Relaxed structures: R-3m NiBr2(0001) on R-3c Al2O3(0001)

7 cells of NiBr2(0001) on 4 of Al2O3(0001), with [41-50] along [1-210]; the film is strained by −1.5% and −1.5% in the plane and +1.6% along its normal. The learned potential PET-MAD placed the film on the substrate, for up to three pairs of terminations. DFT then relaxed up to 6 Å on each side of the interface, with the rest of the substrate held and the rest of the film rigid, and the same atoms of each slab alone.

The interface (64 Al, 42 Br, 21 Ni and 96 O atoms), relaxed in r2SCAN+rVV10:
223
Lattice="9.4981 0 0 -4.7491 8.2256 0 0 0 48" pbc="T T F"
Al 0.001 2.742 7.176
Al 4.75 2.742 7.176
Al -2.374 6.855 7.176
Al 2.375 6.855 7.176
O 3.249 0.062 7.369
O 7.999 0.062 7.369
O 0.804 1.268 7.369
O 5.553 1.268 7.369
O 3.071 2.781 7.368
O 7.82 2.781 7.368
O 0.875 4.175 7.369
O 5.624 4.175 7.369
O -1.571 5.381 7.369
O 3.178 5.381 7.369
O 0.697 6.894 7.368
O 5.446 6.894 7.368
Al 2.375 1.37 8.251
Al 7.124 1.37 8.251
Al 0 5.483 8.251
Al 4.749 5.483 8.251
Al 0 0 8.515
Al 4.749 0 8.515
Al -2.374 4.112 8.515
Al 2.375 4.112 8.515
O 1.637 0.089 9.516
O 6.386 0.089 9.516
O 3.853 1.371 9.517
O 8.602 1.371 9.517
O 1.634 2.649 9.515
O 6.383 2.649 9.515
O -0.737 4.202 9.516
O 4.012 4.202 9.516
O 1.478 5.484 9.517
O 6.227 5.484 9.517
O -0.74 6.762 9.515
O 4.009 6.762 9.515
Al 0 2.741 10.39
Al 4.749 2.741 10.39
Al -2.375 6.854 10.39
Al 2.375 6.854 10.39
Al 2.374 1.371 10.847
Al 7.123 1.371 10.847
Al 0 5.484 10.847
Al 4.749 5.484 10.847
O 0.727 1.482 11.693
O 5.476 1.482 11.693
O -1.454 2.742 11.693
O 3.295 2.742 11.693
O 0.727 4.001 11.693
O 5.476 4.001 11.693
O -1.647 5.595 11.693
O 3.102 5.595 11.693
O -3.829 6.855 11.693
O 0.92 6.855 11.693
O -1.647 8.114 11.693
O 3.102 8.114 11.693
Al 0 0 12.531
Al 4.749 0 12.531
Al -2.375 4.113 12.531
Al 2.375 4.113 12.531
Al 0 2.742 13.013
Al 4.749 2.742 13.013
Al -2.375 6.855 13.013
Al 2.374 6.855 13.013
O 1.454 0 13.851
O 6.203 0 13.851
O -0.727 1.26 13.851
O 4.022 1.26 13.851
O 1.647 2.853 13.851
O 6.396 2.853 13.851
O -0.92 4.113 13.851
O 3.829 4.113 13.851
O -3.102 5.372 13.851
O 1.647 5.372 13.851
O -0.727 6.966 13.851
O 4.022 6.966 13.851
Al 2.374 1.371 14.689
Al 7.124 1.371 14.689
Al 0 5.484 14.689
Al 4.749 5.484 14.689
Al 0 0 15.172
Al 4.749 0 15.172
Al -2.375 4.113 15.172
Al 2.375 4.113 15.172
O 3.102 0.111 16.01
O 7.851 0.111 16.01
O 0.92 1.371 16.01
O 5.669 1.371 16.01
O 3.102 2.631 16.01
O 7.851 2.631 16.01
O 0.727 4.224 16.01
O 5.476 4.224 16.01
O -1.454 5.484 16.01
O 3.295 5.484 16.01
O 0.727 6.743 16.01
O 5.476 6.743 16.01
Al 0 2.742 16.848
Al 4.749 2.742 16.848
Al -2.375 6.855 16.848
Al 2.374 6.855 16.848
Al 2.374 1.371 17.331
Al 7.124 1.371 17.331
Al 0 5.484 17.331
Al 4.749 5.484 17.331
O -0.727 1.482 18.169
O 4.022 1.482 18.169
O 1.454 2.742 18.169
O 6.203 2.742 18.169
O -0.727 4.001 18.169
O 4.022 4.001 18.169
O -3.102 5.595 18.169
O 1.647 5.595 18.169
O -0.92 6.855 18.169
O 3.829 6.855 18.169
O -3.102 8.114 18.169
O 1.647 8.114 18.169
Al 4.747 0.001 19.008
Al -2.374 4.115 19.018
Al 2.376 4.113 19.019
Al 4.749 8.222 19.018
Al 0 2.741 19.47
Al 4.749 2.744 19.474
Al -2.375 6.853 19.483
Al 2.375 6.855 19.471
O 3.275 0.004 20.333
O 5.488 1.28 20.334
O -1.637 5.383 20.344
O 0.738 6.943 20.339
O 5.482 6.948 20.347
O 3.276 8.225 20.346
O 0.739 1.282 20.357
O -1.633 2.835 20.352
O 3.113 2.837 20.351
O 0.896 4.108 20.357
O 5.647 4.117 20.353
O 3.112 5.393 20.355
Al 2.377 1.361 21.349
Al 7.12 1.373 21.338
Al -0.005 5.486 21.347
Al 4.756 5.489 21.36
Al -2.379 4.122 21.621
Al 2.378 4.113 21.619
Al -4.742 8.22 21.619
Al -0.006 8.222 21.591
O 1.578 0.088 22.505
O 6.313 0.11 22.464
O 3.875 1.297 22.48
O 8.621 1.307 22.494
O 1.685 2.699 22.507
O 6.416 2.703 22.49
O -0.808 4.217 22.508
O 3.946 4.215 22.508
O 1.503 5.425 22.497
O 6.258 5.434 22.514
O -0.694 6.816 22.478
O 4.049 6.819 22.507
Al 0.002 2.74 22.647
Al 4.739 2.733 22.692
Al 2.367 6.866 22.664
Al -2.356 6.855 22.806
Br 0.304 0.942 25.61
Br 3.712 2.127 25.597
Br 7.096 3.278 25.615
Br 0.973 4.448 25.609
Br 4.374 5.626 25.615
Br -1.768 6.808 25.572
Br 1.677 7.963 25.607
Ni 4.383 0.16 27.02
Ni 7.777 1.325 27.044
Ni 1.65 2.509 27.044
Ni -1.053 4.823 27.038
Ni -3.789 7.196 27.044
Ni 5.057 3.68 27.054
Ni 2.347 6.014 27.053
Br 2.351 0.538 28.457
Br 5.732 1.704 28.477
Br -0.375 2.889 28.498
Br 3.015 4.061 28.493
Br 6.416 5.246 28.482
Br 0.285 6.42 28.457
Br 3.696 7.591 28.493
Br 4.374 0.147 31.749
Br 7.766 1.322 31.749
Br 1.66 2.497 31.749
Br 5.052 3.672 31.749
Br -1.054 4.847 31.749
Br 2.339 6.022 31.749
Br -3.767 7.198 31.749
Ni 2.339 0.539 33.191
Ni 5.731 1.714 33.191
Ni -0.375 2.889 33.191
Ni 3.017 4.064 33.191
Ni 6.409 5.239 33.191
Ni 0.303 6.414 33.191
Ni 3.696 7.589 33.191
Br 0.303 0.93 34.633
Br 3.696 2.106 34.633
Br 7.088 3.281 34.633
Br 0.982 4.456 34.633
Br 4.374 5.631 34.633
Br -1.732 6.806 34.633
Br 1.66 7.981 34.633
Br 2.339 0.539 37.917
Br 5.731 1.714 37.917
Br -0.375 2.889 37.917
Br 3.017 4.064 37.917
Br 6.409 5.239 37.917
Br 0.303 6.414 37.917
Br 3.696 7.589 37.917
Ni 0.303 0.93 39.359
Ni 3.696 2.106 39.359
Ni 7.088 3.281 39.359
Ni 0.982 4.456 39.359
Ni 4.374 5.631 39.359
Ni -1.732 6.806 39.359
Ni 1.66 7.981 39.359
Br 4.374 0.147 40.801
Br 7.766 1.322 40.801
Br 1.66 2.497 40.801
Br 5.052 3.672 40.801
Br -1.054 4.847 40.801
Br 2.339 6.022 40.801
Br -3.767 7.198 40.801

The strained slab of R-3m NiBr2(0001) alone (42 Br and 21 Ni atoms), relaxed in r2SCAN+rVV10:
63
Lattice="9.4981 0 0 -4.7491 8.2256 0 0 0 28.8" pbc="T T F"
Br 0.304 0.93 6.79
Br 3.696 2.105 6.79
Br 7.088 3.28 6.79
Br 0.982 4.455 6.79
Br 4.374 5.63 6.79
Br -1.732 6.805 6.79
Br 1.661 7.98 6.79
Ni 4.374 0.146 8.232
Ni 7.767 1.321 8.232
Ni 1.661 2.496 8.232
Ni 5.053 3.672 8.232
Ni -1.053 4.847 8.232
Ni 2.339 6.022 8.232
Ni -3.767 7.197 8.232
Br 2.339 0.538 9.674
Br 5.731 1.713 9.674
Br -0.375 2.888 9.674
Br 3.017 4.063 9.674
Br 6.41 5.238 9.674
Br 0.304 6.413 9.674
Br 3.696 7.589 9.674
Br 4.374 0.146 12.958
Br 7.767 1.321 12.958
Br 1.661 2.496 12.958
Br 5.053 3.672 12.958
Br -1.053 4.847 12.958
Br 2.339 6.022 12.958
Br -3.767 7.197 12.958
Ni 2.339 0.538 14.4
Ni 5.731 1.713 14.4
Ni -0.375 2.888 14.4
Ni 3.017 4.063 14.4
Ni 6.41 5.238 14.4
Ni 0.304 6.413 14.4
Ni 3.696 7.589 14.4
Br 0.304 0.93 15.842
Br 3.696 2.105 15.842
Br 7.088 3.28 15.842
Br 0.982 4.455 15.842
Br 4.374 5.63 15.842
Br -1.732 6.805 15.842
Br 1.661 7.98 15.842
Br 2.339 0.538 19.127
Br 5.731 1.713 19.127
Br -0.375 2.888 19.127
Br 3.017 4.063 19.127
Br 6.41 5.238 19.127
Br 0.304 6.413 19.127
Br 3.696 7.589 19.127
Ni 0.304 0.93 20.568
Ni 3.696 2.105 20.568
Ni 7.088 3.28 20.568
Ni 0.982 4.455 20.568
Ni 4.374 5.63 20.568
Ni -1.732 6.805 20.568
Ni 1.661 7.98 20.568
Br 4.374 0.146 22.01
Br 7.767 1.321 22.01
Br 1.661 2.496 22.01
Br 5.053 3.672 22.01
Br -1.053 4.847 22.01
Br 2.339 6.022 22.01
Br -3.767 7.197 22.01
